Relaxed surfaces of PtB (R-3m)

Miller indices refer to the conventional cell with roughly a = 3.1 Å, c = 17.1 Å. A slab's termination, or an adsorbate's site, needn't be the most stable one. Unless it was free, the lattice is the bulk crystal's, which may come from another functional.

A (0001) slab with CO added as an adsorbate (B16COPt16), relaxed in RPBE with the first 16 atoms held:
34
Lattice="6.2168 0 0 -3.1084 5.3839 0 0 0 23.2851" pbc="T T F"
Pt 0 0 5.937
Pt 3.108 0 5.937
Pt -1.554 2.692 5.937
Pt 1.554 2.692 5.937
B 1.554 0.897 7.04
B 4.663 0.897 7.04
B 0 3.589 7.04
B 3.108 3.589 7.04
B 0 0 8.084
B 3.108 0 8.084
B -1.554 2.692 8.084
B 1.554 2.692 8.084
Pt 1.554 0.897 9.195
Pt 4.663 0.897 9.195
Pt 0 3.589 9.195
Pt 3.108 3.589 9.195
Pt 3.108 1.795 11.538
Pt 0 1.766 11.622
Pt -1.579 4.501 11.622
Pt 1.579 4.501 11.622
B 3.108 0.011 12.676
B 1.563 2.687 12.676
B 4.653 2.687 12.676
B 0 0 12.96
B 3.108 1.795 13.696
B 0 1.727 13.779
B -1.614 4.521 13.78
B 1.613 4.521 13.779
Pt -1.535 2.704 14.802
Pt 1.534 2.704 14.802
Pt 0 5.362 14.802
Pt 0 0 15.186
C -0.001 0.002 17.109
O -0.002 0.002 18.268
